Relaxed structures from a DFT study of interstitial H in amorphous Ga2O3

They can include metastable forms and reference structures, such as a clean host or a free molecule. Learned potentials proposed many of the starting structures, and made any amorphous part.

A periodic cell (Ga72HO108, charge +1), relaxed in HSE06:
181
Lattice="12.8758 0 0 0 12.8758 0 0 0 12.8758" pbc="T T T"
O 12.715 6.241 0.042
O 1.712 0.845 0.114
O 0.047 3.165 0.064
Ga 1.101 7.636 0.115
O 2.98 3.507 0.168
O 2.537 8.925 0.237
Ga 11.08 9.515 0.196
O 7.912 6.24 0.344
O 1.258 11.148 0.311
Ga 11.336 2.256 0.739
O 2.574 6.501 0.846
Ga 3.86 7.838 0.81
Ga 1.526 2.491 0.873
Ga 4.751 3.143 0.941
O 12.046 0.501 1.032
O 12.72 8.893 0.985
O 8.275 12.083 0.974
O 4.641 1.252 1.124
O 10.735 4.342 1.176
Ga 6.737 7.402 1.218
Ga 6.938 10.793 1.157
O 6.337 4.116 1.311
O 7.569 9.059 1.41
O 9.531 2.066 1.465
Ga 12.187 5.403 1.528
H 3.035 11.419 1.649
O 10.402 9.376 1.925
Ga 1.041 10.277 1.917
Ga 8.846 0.508 2.157
Ga 2.635 5.189 2.154
O 4.815 8.614 2.189
O 5.525 11.444 2.159
O 3.842 3.774 2.523
O 0.804 4.843 2.485
O 2.791 10.939 2.45
Ga 5.499 0.401 2.557
O 11.379 6.703 2.582
O 1.564 2.346 2.733
O 11.731 2.381 2.659
Ga 11.891 8.44 2.717
O 7.169 1.145 2.794
O 6.304 6.471 2.79
Ga 8.833 9.246 2.848
Ga 11.986 0.199 2.868
Ga 6.997 4.745 2.88
Ga 9.996 3.215 3.024
O 8.816 4.732 3.091
O 0.937 8.759 3.106
O 12.852 11.337 3.116
Ga 4.364 10.25 3.166
O 10.179 12.771 3.299
O 3.351 6.33 3.458
Ga 0.116 3.378 3.56
O 8 10.669 3.585
Ga 10.074 6 3.727
O 8.855 7.549 3.655
Ga 3.168 2.469 3.767
Ga 4.92 7.373 3.776
O 4.379 0.981 3.9
O 11.177 4.404 4.093
O 6.426 3.659 4.284
O 9.226 2.139 4.424
O 11.375 9.129 4.412
Ga 7.381 2.016 4.516
O 3.736 8.856 4.451
O 12.26 0.847 4.631
Ga 1.967 8.41 4.56
O 6.181 8.403 4.739
Ga 12.6 10.469 4.783
O 4.63 11.198 4.819
Ga 10.366 0.688 5.082
O 2.287 1.4 5.148
Ga 7.683 7.434 5.112
O 6.889 0.31 5.25
O 3.101 3.82 5.211
Ga 3.179 5.632 5.209
Ga 7.779 11.466 5.187
O 0.402 3.822 5.335
O 10.745 6.481 5.436
Ga 3.614 12.811 5.364
O 1.796 6.863 5.507
O 4.974 6.089 5.571
O 1.114 9.583 5.702
Ga 10.529 8.26 5.825
Ga 5.197 9.68 5.784
Ga 11.831 4.939 5.9
O 7.737 5.697 5.865
Ga 0.563 0.186 5.972
Ga 6.215 4.531 5.989
O 9.315 12.139 5.951
O 12.059 11.652 6.066
O 2.102 11.955 6.055
Ga 1.714 2.83 6.201
O 8.729 8.53 6.167
O 6.807 10.479 6.467
O 6.84 2.707 6.586
Ga 6.285 0.858 6.888
O 10.406 1.375 6.891
O 4.529 0.415 7.042
O 0.57 1.576 7.171
O 4.538 8.693 7.199
O 11.254 9.146 7.237
Ga 1.886 10.403 7.239
O 12.814 5.97 7.29
Ga 1.383 7.073 7.333
O 11.009 4.212 7.457
Ga 9.331 0.051 7.645
O 3.024 6.197 7.639
Ga 4.997 6.897 7.568
Ga 7.525 9.158 7.62
Ga 8.273 6.061 7.686
O 6.893 7.359 7.714
O 5.247 4.9 7.759
Ga 11.658 10.896 7.795
O 2.378 3.206 7.888
O 7.666 0.681 8.075
O 0.552 11.342 8.147
Ga 11.02 2.52 8.179
O 1.417 8.671 8.24
O 3.469 10.791 8.248
Ga 7.8 2.669 8.338
O 9.883 6.66 8.252
Ga 3.401 4.588 8.368
O 7.726 4.55 8.543
Ga 11.524 5.672 8.632
O 10.477 12.021 8.715
Ga 3.879 12.563 8.652
Ga 10.516 8.473 8.835
Ga 1.265 2.025 8.917
O 8.886 9.273 8.864
Ga 4.563 9.351 9.033
O 2.256 0.41 9.241
O 9.409 2.363 9.233
O 6.404 9.896 9.158
O 12.333 2.313 9.413
O 6.223 2.614 9.387
Ga 5.993 4.45 9.491
O 11.864 7.419 9.496
O 4.812 7.475 9.495
O 11.65 9.986 9.652
Ga 0.404 8.984 9.828
Ga 1.015 12.019 9.764
O 5.238 12.607 9.908
O 4.062 4.405 10.037
O 12.243 5.019 10.271
Ga 7.838 9.735 10.342
O 1.569 3.011 10.526
O 1.507 10.422 10.508
Ga 10.799 11.666 10.642
O 4.187 9.778 10.838
O 12.596 12.695 10.815
Ga 5.795 1.601 10.873
O 6.488 5.509 10.911
Ga 12.621 3.336 11.004
Ga 5.877 7.243 10.955
O 9.03 10.873 11.045
Ga 9.172 1.964 11.067
O 7.553 8.096 11.149
O 3.942 1.512 11.186
Ga 3.253 3.257 11.219
O 0.646 7.842 11.237
Ga 5.177 11.282 11.178
Ga 11.893 6.675 11.264
O 7.434 0.977 11.398
O 10.076 5.863 11.398
O 9.889 0.318 11.472
O 10.823 2.821 11.768
O 8.4 3.545 11.916
O 5.531 3.202 12.047
Ga 8.944 7.186 11.995
O 10.467 8.213 11.991
Ga 2.595 10.35 11.96
Ga 8.298 12.302 11.974
O 6.684 10.995 12.15
Ga 9.943 4.371 12.394
Ga 6.906 4.459 12.431
O 11.413 11.105 12.373
O 3.84 11.699 12.451
Ga 0.001 12.359 12.629
Ga 3.453 0.572 12.69
O 5.369 7.375 12.765

A periodic cell (Ga72HO108, charge +1), relaxed in r2SCAN:
181
Lattice="12.8758 0 0 0 12.8758 0 0 0 12.8758" pbc="T T T"
O 12.715 6.236 0.038
O 1.696 0.856 0.083
O 0.044 3.185 0.071
Ga 1.102 7.635 0.124
O 2.978 3.522 0.174
Ga 11.068 9.533 0.169
O 7.928 6.222 0.338
O 2.522 8.973 0.328
O 1.28 11.166 0.291
Ga 11.328 2.251 0.725
O 2.577 6.504 0.827
Ga 3.86 7.848 0.822
Ga 1.527 2.497 0.869
Ga 4.747 3.14 0.942
O 12.04 0.499 1.014
O 12.709 8.899 0.951
O 8.275 12.062 0.969
O 4.629 1.251 1.133
Ga 6.926 10.777 1.135
O 10.717 4.339 1.178
Ga 6.754 7.386 1.208
O 6.343 4.1 1.31
O 9.519 2.052 1.45
O 7.571 9.048 1.399
Ga 12.186 5.388 1.522
O 10.394 9.383 1.903
Ga 1.076 10.249 1.86
Ga 2.637 5.192 2.147
O 5.51 11.436 2.132
Ga 8.847 0.489 2.157
O 4.794 8.645 2.202
Ga 5.494 0.388 2.549
O 3.855 3.785 2.533
O 0.806 4.837 2.486
O 11.725 2.376 2.646
O 11.365 6.699 2.561
O 1.567 2.326 2.732
Ga 11.886 8.438 2.69
O 2.678 10.967 2.719
O 7.169 1.13 2.789
O 6.287 6.471 2.779
Ga 8.831 9.25 2.844
Ga 11.999 0.201 2.852
Ga 6.983 4.742 2.883
Ga 9.986 3.211 3.01
O 8.803 4.728 3.094
O 0.931 8.718 3.064
O 0.004 11.338 3.1
Ga 4.359 10.271 3.154
O 10.193 12.749 3.294
O 3.338 6.345 3.454
H 2.31 11.399 3.503
Ga 0.113 3.363 3.56
O 8.847 7.545 3.641
O 7.99 10.678 3.572
Ga 10.067 6 3.719
Ga 3.177 2.478 3.768
Ga 4.92 7.38 3.79
O 4.399 0.994 3.909
O 11.174 4.4 4.085
O 6.408 3.647 4.281
O 9.226 2.126 4.412
O 11.352 9.132 4.388
Ga 7.378 2.006 4.512
Ga 1.966 8.397 4.525
O 3.744 8.849 4.488
O 12.277 0.863 4.616
O 6.197 8.415 4.733
Ga 12.58 10.467 4.762
O 4.657 11.216 4.814
Ga 10.374 0.674 5.073
Ga 7.689 7.434 5.114
O 2.296 1.401 5.153
O 3.111 3.821 5.22
Ga 3.17 5.638 5.216
Ga 7.772 11.456 5.187
O 6.888 0.303 5.254
O 0.403 3.82 5.335
O 10.739 6.482 5.432
Ga 3.654 12.838 5.382
O 1.763 6.854 5.482
O 4.98 6.098 5.556
O 1.094 9.565 5.676
Ga 10.532 8.265 5.822
Ga 5.191 9.68 5.781
Ga 11.826 4.939 5.891
O 7.745 5.689 5.862
O 9.32 12.12 5.949
Ga 0.572 0.182 5.957
Ga 6.215 4.523 5.986
O 12.049 11.66 6.046
O 2.112 11.923 5.96
Ga 1.715 2.832 6.206
O 8.732 8.544 6.165
O 6.797 10.487 6.481
O 6.859 2.701 6.588
Ga 6.302 0.85 6.901
O 10.408 1.372 6.875
O 4.533 0.436 7.05
O 0.568 1.562 7.171
O 4.531 8.683 7.197
O 11.27 9.146 7.234
Ga 1.899 10.388 7.204
O 12.81 5.964 7.284
Ga 1.375 7.075 7.311
O 10.991 4.213 7.449
Ga 9.337 0.043 7.64
O 3.021 6.181 7.594
Ga 5.006 6.887 7.555
Ga 7.528 9.164 7.627
Ga 8.28 6.059 7.688
O 6.899 7.36 7.717
O 5.252 4.89 7.75
Ga 11.676 10.901 7.784
O 2.376 3.197 7.895
O 7.675 0.667 8.095
O 0.579 11.357 8.111
Ga 11.029 2.515 8.165
O 1.44 8.672 8.226
O 3.477 10.795 8.224
Ga 7.812 2.668 8.341
O 9.888 6.672 8.257
Ga 3.399 4.585 8.364
O 7.735 4.55 8.555
Ga 11.522 5.67 8.63
O 10.503 12.035 8.71
Ga 3.892 12.563 8.655
Ga 10.523 8.486 8.843
Ga 1.264 2.016 8.925
O 8.892 9.294 8.87
Ga 4.549 9.331 9.025
O 2.272 0.41 9.234
O 9.423 2.357 9.229
O 6.394 9.891 9.17
O 12.334 2.319 9.411
O 6.227 2.603 9.388
Ga 5.993 4.443 9.494
O 4.798 7.449 9.483
O 11.887 7.429 9.489
O 11.676 9.997 9.644
Ga 1.036 12.007 9.749
Ga 0.426 8.976 9.824
O 5.272 12.603 9.883
O 4.063 4.4 10.035
O 12.263 5.024 10.263
Ga 7.835 9.746 10.361
O 1.576 2.999 10.536
O 1.532 10.412 10.498
Ga 10.825 11.676 10.633
O 4.191 9.735 10.84
O 12.617 12.713 10.79
Ga 5.791 1.577 10.873
O 6.489 5.514 10.909
Ga 5.867 7.248 10.948
Ga 12.627 3.34 11.005
Ga 9.174 1.963 11.063
O 7.55 8.092 11.146
O 9.067 10.86 11.056
Ga 5.195 11.255 11.137
O 3.939 1.482 11.204
Ga 3.269 3.236 11.224
O 0.689 7.833 11.233
Ga 11.906 6.677 11.257
O 7.44 0.967 11.402
O 10.081 5.859 11.373
O 9.91 0.324 11.474
O 10.825 2.827 11.759
O 8.393 3.542 11.898
O 5.52 3.201 12.039
Ga 8.95 7.183 11.976
O 10.474 8.219 11.957
Ga 2.609 10.357 11.976
Ga 8.321 12.295 11.972
O 6.707 10.956 12.113
Ga 9.934 4.377 12.389
Ga 6.902 4.457 12.427
O 11.442 11.12 12.36
O 3.877 11.687 12.403
Ga 0.036 12.387 12.612
Ga 3.444 0.527 12.722
O 5.367 7.379 12.769

A periodic cell (Ga72HO108, charge +1), relaxed in HSE06:
181
Lattice="12.8758 0 0 0 12.8758 0 0 0 12.8758" pbc="T T T"
O 12.718 6.242 0.037
O 1.704 0.848 0.096
O 0.047 3.166 0.06
Ga 1.104 7.637 0.114
O 2.979 3.508 0.164
Ga 11.073 9.523 0.181
O 7.927 6.233 0.334
O 2.525 8.962 0.299
O 1.267 11.156 0.297
Ga 11.336 2.255 0.735
O 2.58 6.509 0.83
Ga 3.86 7.85 0.812
Ga 1.528 2.489 0.865
Ga 4.747 3.139 0.935
O 12.043 0.498 1.025
O 12.713 8.896 0.963
O 8.267 12.075 0.965
O 4.633 1.252 1.134
Ga 6.924 10.786 1.136
O 10.734 4.337 1.17
Ga 6.757 7.391 1.202
O 6.335 4.114 1.307
O 7.561 9.057 1.41
O 9.53 2.06 1.46
Ga 12.187 5.398 1.52
O 10.397 9.373 1.912
Ga 1.064 10.251 1.87
Ga 8.842 0.5 2.149
Ga 2.638 5.195 2.143
O 5.515 11.44 2.144
O 4.78 8.652 2.196
O 3.844 3.781 2.518
O 0.807 4.842 2.476
Ga 5.492 0.392 2.551
O 11.37 6.699 2.565
O 1.568 2.341 2.727
O 11.73 2.379 2.655
Ga 11.889 8.434 2.699
O 2.671 10.957 2.72
O 7.167 1.133 2.789
O 6.291 6.477 2.77
Ga 8.83 9.248 2.845
Ga 11.985 0.188 2.858
Ga 6.989 4.748 2.876
Ga 9.994 3.214 3.016
O 8.809 4.732 3.084
O 0.93 8.721 3.076
O 12.874 11.332 3.109
Ga 4.354 10.275 3.156
O 10.179 12.764 3.29
O 3.354 6.34 3.446
Ga 0.118 3.374 3.55
H 2.305 11.402 3.494
O 8.851 7.547 3.649
O 8.003 10.672 3.585
Ga 10.07 6 3.718
Ga 3.174 2.476 3.761
Ga 4.923 7.39 3.771
O 4.39 0.989 3.903
O 11.174 4.405 4.083
O 6.426 3.657 4.282
O 9.224 2.136 4.416
O 11.364 9.124 4.396
Ga 7.38 2.011 4.504
Ga 1.973 8.401 4.532
O 3.748 8.846 4.48
O 12.261 0.836 4.62
O 6.194 8.401 4.735
Ga 12.586 10.459 4.771
O 4.645 11.208 4.819
Ga 10.364 0.687 5.072
O 2.304 1.409 5.147
Ga 7.689 7.431 5.117
O 3.098 3.827 5.203
Ga 3.187 5.637 5.197
Ga 7.776 11.464 5.187
O 6.89 0.313 5.253
O 0.396 3.814 5.327
O 10.745 6.48 5.427
Ga 3.646 12.843 5.386
O 1.802 6.86 5.496
O 4.981 6.084 5.568
O 1.112 9.574 5.676
Ga 10.532 8.258 5.82
Ga 5.197 9.674 5.776
Ga 11.83 4.939 5.889
O 7.743 5.693 5.869
O 9.316 12.141 5.945
Ga 0.558 0.175 5.964
Ga 6.219 4.53 5.989
O 2.104 11.935 5.966
O 12.059 11.642 6.059
Ga 1.714 2.833 6.194
O 8.735 8.529 6.168
O 6.809 10.475 6.467
O 6.846 2.711 6.592
Ga 6.299 0.865 6.894
O 10.415 1.373 6.883
O 4.537 0.43 7.049
O 0.582 1.561 7.161
O 4.548 8.687 7.2
O 11.262 9.143 7.231
Ga 1.894 10.397 7.209
O 12.816 5.972 7.277
Ga 1.388 7.073 7.318
O 11.012 4.213 7.449
Ga 9.342 0.049 7.639
O 3.025 6.198 7.641
Ga 5.003 6.89 7.567
Ga 7.529 9.157 7.622
Ga 8.278 6.06 7.691
O 6.899 7.357 7.712
O 5.246 4.896 7.761
Ga 11.674 10.891 7.793
O 2.367 3.212 7.883
O 7.68 0.682 8.076
O 0.574 11.355 8.121
Ga 11.02 2.522 8.171
O 1.424 8.675 8.222
O 3.474 10.794 8.219
Ga 7.803 2.673 8.343
O 9.891 6.658 8.253
Ga 3.396 4.588 8.369
O 7.725 4.553 8.553
Ga 11.532 5.671 8.625
O 10.49 12.019 8.708
Ga 3.888 12.56 8.653
Ga 10.527 8.473 8.833
Ga 1.266 2.018 8.91
O 8.894 9.268 8.866
Ga 4.564 9.34 9.024
O 2.266 0.407 9.231
O 9.415 2.367 9.23
O 6.408 9.892 9.161
O 12.335 2.312 9.401
O 6.227 2.607 9.392
Ga 5.986 4.443 9.496
O 11.879 7.419 9.493
O 4.818 7.462 9.49
O 11.674 9.987 9.64
Ga 0.426 8.979 9.823
Ga 1.031 12.008 9.754
O 5.258 12.603 9.887
O 4.058 4.382 10.035
O 12.255 5.015 10.262
Ga 7.844 9.732 10.346
O 1.57 2.993 10.524
O 1.528 10.416 10.503
Ga 10.812 11.672 10.636
O 4.191 9.754 10.828
O 12.61 12.692 10.801
Ga 5.793 1.586 10.876
O 6.475 5.504 10.918
Ga 12.625 3.33 10.997
Ga 5.878 7.243 10.954
O 9.046 10.869 11.04
Ga 9.174 1.961 11.062
O 7.558 8.089 11.145
Ga 5.19 11.264 11.144
O 3.946 1.484 11.213
Ga 3.255 3.225 11.219
O 0.677 7.832 11.229
Ga 11.908 6.668 11.254
O 7.439 0.97 11.395
O 10.09 5.86 11.391
O 9.896 0.318 11.465
O 10.827 2.819 11.761
O 8.403 3.542 11.908
O 5.534 3.189 12.046
Ga 8.956 7.182 11.981
O 10.471 8.218 11.973
Ga 2.605 10.363 11.975
Ga 8.307 12.296 11.966
O 6.695 10.975 12.126
Ga 6.906 4.447 12.427
Ga 9.946 4.369 12.386
O 11.424 11.112 12.365
O 3.866 11.691 12.402
Ga 0.018 12.371 12.62
Ga 3.448 0.53 12.726
O 5.371 7.392 12.769

A periodic cell (Ga72HO108, charge +1), relaxed in r2SCAN:
181
Lattice="12.8758 0 0 0 12.8758 0 0 0 12.8758" pbc="T T T"
O 0.071 3.108 0.039
O 1.678 0.776 0.136
Ga 1.113 7.629 0.123
O 2.981 3.474 0.158
Ga 10.993 9.505 0.161
O 7.897 6.245 0.322
O 2.538 8.906 0.262
O 1.169 11.046 0.321
Ga 11.338 2.365 0.77
Ga 3.861 7.829 0.842
O 12.541 8.652 0.8
O 11.896 0.503 0.94
Ga 1.549 2.454 0.87
Ga 4.754 3.126 0.931
O 2.588 6.487 0.881
O 8.307 12.102 0.958
O 4.633 1.237 1.138
O 10.792 4.348 1.2
Ga 6.713 7.415 1.214
Ga 6.981 10.791 1.211
O 6.332 4.117 1.305
O 7.596 9.045 1.399
O 9.51 2.105 1.473
Ga 12.24 5.446 1.539
O 10.415 9.444 1.937
Ga 1.305 10.594 2.088
Ga 8.818 0.536 2.174
Ga 2.658 5.186 2.189
O 4.832 8.641 2.186
O 5.575 11.455 2.171
O 3.855 3.757 2.524
O 0.822 4.83 2.515
Ga 5.475 0.388 2.579
O 11.41 6.729 2.578
Ga 11.937 8.497 2.62
O 1.567 2.311 2.73
O 11.743 2.351 2.659
O 2.834 11.231 2.726
Ga 11.941 0.278 2.848
O 7.149 1.168 2.794
O 6.304 6.478 2.787
Ga 6.99 4.751 2.877
Ga 8.854 9.236 2.851
O 0.956 8.895 2.978
Ga 9.973 3.216 3.059
O 8.817 4.747 3.074
Ga 4.306 10.328 3.138
O 12.822 11.452 3.117
O 10.152 12.787 3.308
O 3.371 6.328 3.486
Ga 0.134 3.356 3.565
O 8.006 10.675 3.551
Ga 10.093 6.013 3.706
O 8.871 7.542 3.651
Ga 3.178 2.465 3.776
Ga 4.925 7.403 3.776
O 4.423 1.023 3.957
O 11.18 4.389 4.073
O 6.415 3.661 4.277
O 11.411 9.118 4.383
Ga 7.364 2.014 4.535
O 9.216 2.146 4.45
Ga 1.961 8.457 4.47
O 3.747 8.864 4.456
O 12.232 0.899 4.647
O 6.214 8.4 4.739
Ga 12.594 10.5 4.739
O 4.71 11.219 4.843
Ga 10.355 0.673 5.107
O 2.255 1.379 5.14
Ga 7.704 7.42 5.122
O 3.103 3.824 5.214
Ga 7.782 11.44 5.175
O 6.92 0.288 5.251
O 0.405 3.811 5.337
Ga 3.163 5.658 5.265
Ga 3.626 12.767 5.332
O 10.738 6.461 5.438
O 1.724 6.899 5.412
O 4.998 6.095 5.577
O 1.107 9.596 5.656
Ga 10.56 8.258 5.8
Ga 5.218 9.679 5.767
Ga 0.596 0.214 5.92
Ga 11.821 4.91 5.877
O 7.757 5.671 5.867
Ga 6.213 4.519 5.979
O 12.07 11.67 6.042
O 9.335 12.077 5.96
O 2.119 11.958 6.086
Ga 1.723 2.827 6.204
O 8.76 8.518 6.174
O 6.835 10.468 6.478
O 6.849 2.676 6.575
Ga 6.289 0.812 6.888
O 10.349 1.351 6.913
O 4.528 0.405 7.043
O 0.543 1.573 7.17
Ga 1.35 7.072 7.242
O 4.545 8.679 7.171
Ga 1.914 10.382 7.205
O 12.801 5.939 7.258
O 11.29 9.095 7.251
O 10.999 4.157 7.44
O 2.984 6.111 7.463
Ga 5.027 6.884 7.515
Ga 7.546 9.151 7.638
Ga 8.274 6.03 7.691
O 6.912 7.343 7.721
Ga 11.69 10.863 7.724
Ga 9.324 12.854 7.661
O 5.254 4.88 7.754
O 2.398 3.155 7.893
O 7.669 0.642 8.092
Ga 11.026 2.466 8.188
O 1.451 8.633 8.203
O 0.566 11.259 8.157
Ga 7.808 2.627 8.334
Ga 3.402 4.568 8.338
O 9.882 6.618 8.296
O 3.479 10.767 8.261
O 7.744 4.512 8.559
Ga 11.507 5.627 8.584
O 10.562 12 8.691
Ga 3.901 12.542 8.651
Ga 1.265 1.971 8.906
Ga 10.539 8.419 8.868
O 8.923 9.244 8.877
Ga 4.574 9.32 9.009
O 2.264 0.368 9.242
O 6.421 9.874 9.155
O 9.409 2.325 9.28
O 12.316 2.2 9.438
O 6.212 2.585 9.375
O 4.736 7.421 9.429
Ga 5.986 4.428 9.487
O 11.915 7.356 9.5
O 11.674 9.901 9.68
Ga 0.467 8.917 9.812
Ga 1.035 11.965 9.762
O 5.276 12.594 9.912
O 4.039 4.38 10.02
O 12.229 4.891 10.194
Ga 7.893 9.724 10.365
O 1.566 2.952 10.517
O 1.522 10.367 10.525
Ga 10.851 11.457 10.559
O 8.932 11.17 10.746
O 4.229 9.691 10.842
O 12.58 12.619 10.8
Ga 5.772 1.577 10.864
O 6.442 5.527 10.883
Ga 5.778 7.255 10.922
Ga 12.621 3.234 11.002
Ga 9.123 2.108 11.122
O 7.435 8.093 11.097
Ga 5.196 11.22 11.149
O 3.931 1.461 11.234
Ga 3.252 3.211 11.209
Ga 12.156 6.48 11.186
O 0.793 7.715 11.175
O 7.473 1.053 11.399
O 10.268 6.096 11.623
O 9.902 0.42 11.663
O 10.795 2.9 11.782
O 9.903 8.738 11.835
O 8.421 3.709 11.898
O 5.542 3.196 12.032
Ga 8.875 7.283 11.996
Ga 2.594 10.322 12
Ga 8.195 12.319 11.966
O 6.711 10.998 12.163
H 10.479 0.381 12.445
Ga 6.869 4.529 12.43
Ga 9.97 4.505 12.433
O 11.321 11.136 12.364
O 3.846 11.656 12.39
Ga 0.002 12.332 12.634
Ga 3.44 0.492 12.755
O 5.341 7.33 12.765
O 0.013 6.064 12.862

A periodic cell (Ga72HO108, charge +1), relaxed in HSE06:
181
Lattice="12.8758 0 0 0 12.8758 0 0 0 12.8758" pbc="T T T"
O 0.07 3.097 0.031
O 1.682 0.777 0.144
O 2.982 3.463 0.148
Ga 1.109 7.631 0.115
O 2.54 8.895 0.228
Ga 11.002 9.499 0.179
O 7.899 6.252 0.314
O 1.165 11.047 0.33
Ga 11.344 2.361 0.776
Ga 3.86 7.835 0.829
O 12.552 8.655 0.818
O 11.898 0.501 0.946
Ga 1.549 2.455 0.868
Ga 4.75 3.126 0.927
O 2.589 6.496 0.893
O 8.294 12.113 0.958
O 4.631 1.241 1.143
O 10.803 4.346 1.192
Ga 6.72 7.417 1.202
Ga 6.973 10.8 1.211
O 6.321 4.131 1.304
O 7.583 9.054 1.409
O 9.518 2.11 1.482
Ga 12.239 5.451 1.536
O 10.417 9.433 1.948
Ga 1.296 10.6 2.098
Ga 8.812 0.546 2.168
Ga 2.659 5.196 2.198
O 4.814 8.65 2.181
O 5.579 11.461 2.187
O 3.841 3.758 2.511
O 0.822 4.838 2.509
Ga 5.472 0.394 2.582
O 11.413 6.728 2.579
Ga 11.941 8.493 2.631
O 1.567 2.33 2.725
O 11.746 2.352 2.664
O 2.83 11.225 2.719
O 7.147 1.17 2.798
O 6.307 6.486 2.774
Ga 11.928 0.271 2.851
Ga 6.992 4.758 2.872
Ga 8.851 9.234 2.85
O 0.955 8.905 2.996
Ga 9.978 3.219 3.062
O 8.82 4.75 3.067
Ga 4.301 10.336 3.143
O 12.816 11.45 3.126
O 10.139 12.803 3.305
O 3.392 6.324 3.493
Ga 0.136 3.368 3.555
O 8.015 10.67 3.562
Ga 10.094 6.014 3.702
Ga 4.926 7.419 3.75
O 8.871 7.543 3.656
Ga 3.173 2.469 3.773
O 4.413 1.022 3.954
O 11.179 4.393 4.068
O 6.432 3.672 4.28
O 3.752 8.867 4.45
O 11.422 9.112 4.391
Ga 7.366 2.02 4.53
O 9.215 2.154 4.453
Ga 1.969 8.466 4.48
O 12.217 0.878 4.649
O 6.208 8.383 4.742
Ga 12.597 10.495 4.746
O 4.696 11.215 4.852
Ga 10.347 0.686 5.107
O 2.257 1.388 5.136
Ga 7.705 7.416 5.123
O 3.085 3.834 5.202
Ga 7.786 11.448 5.174
O 6.922 0.298 5.251
O 0.393 3.804 5.33
Ga 3.181 5.663 5.267
Ga 3.621 12.774 5.337
O 10.743 6.459 5.429
O 1.754 6.909 5.423
O 5.005 6.079 5.6
O 1.12 9.608 5.657
Ga 10.561 8.251 5.797
Ga 5.223 9.675 5.764
Ga 0.586 0.215 5.923
Ga 11.822 4.91 5.874
O 7.757 5.674 5.874
Ga 6.219 4.523 5.984
O 9.331 12.099 5.955
O 12.078 11.659 6.052
O 2.111 11.971 6.088
Ga 1.72 2.832 6.196
O 8.764 8.506 6.172
O 6.846 10.456 6.463
O 6.84 2.685 6.579
Ga 6.288 0.827 6.883
O 10.359 1.35 6.921
O 4.532 0.404 7.044
O 0.553 1.575 7.163
O 12.803 5.945 7.249
Ga 1.36 7.067 7.247
O 4.563 8.68 7.174
O 11.282 9.095 7.246
Ga 1.908 10.393 7.207
O 11.014 4.158 7.44
O 2.988 6.113 7.484
Ga 5.034 6.884 7.522
Ga 7.551 9.144 7.629
Ga 8.275 6.029 7.694
O 6.918 7.341 7.718
Ga 11.686 10.858 7.728
Ga 9.328 12.861 7.659
O 5.252 4.881 7.77
O 2.389 3.167 7.886
O 7.673 0.655 8.076
Ga 11.018 2.475 8.193
O 1.437 8.632 8.2
O 3.478 10.767 8.25
O 0.559 11.254 8.165
Ga 7.8 2.633 8.338
Ga 3.404 4.567 8.342
O 9.886 6.608 8.288
O 7.736 4.514 8.558
Ga 11.517 5.628 8.578
Ga 3.896 12.539 8.646
O 10.539 11.975 8.691
Ga 1.266 1.972 8.893
Ga 10.543 8.408 8.854
O 8.927 9.229 8.871
Ga 4.588 9.326 9.006
O 6.434 9.873 9.143
O 2.258 0.365 9.238
O 9.402 2.333 9.279
O 12.317 2.201 9.429
O 6.215 2.588 9.382
O 4.758 7.431 9.434
Ga 5.981 4.425 9.492
O 11.908 7.346 9.497
O 11.674 9.892 9.675
Ga 0.469 8.919 9.81
Ga 1.029 11.966 9.763
O 5.261 12.595 9.912
O 4.034 4.363 10.023
O 12.23 4.887 10.192
Ga 7.895 9.711 10.345
O 1.561 2.944 10.507
O 1.516 10.372 10.528
Ga 10.847 11.434 10.562
O 4.228 9.713 10.825
O 8.93 11.141 10.773
O 12.573 12.603 10.806
Ga 5.776 1.583 10.869
O 6.432 5.515 10.895
Ga 5.795 7.249 10.925
Ga 12.62 3.228 10.995
Ga 9.123 2.101 11.119
O 7.451 8.087 11.094
O 3.938 1.462 11.243
Ga 3.239 3.199 11.203
Ga 12.151 6.474 11.181
O 0.772 7.719 11.173
Ga 5.186 11.233 11.155
O 7.475 1.045 11.389
O 10.267 6.076 11.615
O 9.893 0.412 11.66
O 10.796 2.886 11.783
O 8.428 3.697 11.909
O 9.934 8.708 11.859
O 5.559 3.183 12.042
Ga 8.888 7.273 11.993
Ga 2.587 10.33 11.999
Ga 8.188 12.312 11.966
O 6.694 11.02 12.175
H 10.474 0.374 12.433
Ga 6.876 4.515 12.433
Ga 9.981 4.489 12.428
O 11.319 11.126 12.367
O 3.834 11.662 12.387
Ga 12.867 12.323 12.638
Ga 3.44 0.497 12.761
O 5.347 7.35 12.761
O 0.005 6.076 12.861
